Relaxed crystal structures

Sr2CO4 (Pnma), relaxed in r2SCAN:
{"group": "Pnma", "cell": {"a": 6.902, "b": 5.287, "c": 9.215}, "sites": [["Sr", "4c", 0.655, 0.25, 0.4065], ["Sr", "4c", 0.9905, 0.25, 0.6868], ["C", "4c", 0.2351, 0.25, 0.4184], ["O", "4c", 0.0336, 0.25, 0.411], ["O", "4c", 0.3055, 0.25, 0.5637], ["O", "8d", 0.3081, 0.0321, 0.3504]]}

Be2CO4 (R-3), relaxed in r2SCAN:
{"group": "R-3", "cell": {"a": 11.784, "c": 7.783}, "sites": [["C", "18f", 0.1968, 0.9877, 0.7513], ["Be", "18f", 0.193, 0.9794, 0.4174], ["Be", "18f", 0.1964, 0.9903, 0.0839], ["O", "18f", 0.2154, 0.1141, 0.751], ["O", "18f", 0.3197, 0.9971, 0.7497], ["O", "18f", 0.1296, 0.9259, 0.9], ["O", "18f", 0.1258, 0.9203, 0.6041]]}

Ca2SiO4 (I4/mmm), relaxed in PBE0:
{"group": "I4/mmm", "cell": {"a": 3.566, "c": 11.626}, "sites": [["Ca", "4e", 0, 0, 0.3541], ["Si", "2a", 0, 0, 0], ["O", "4c", 0, 0.5, 0], ["O", "4e", 0, 0, 0.155]]}
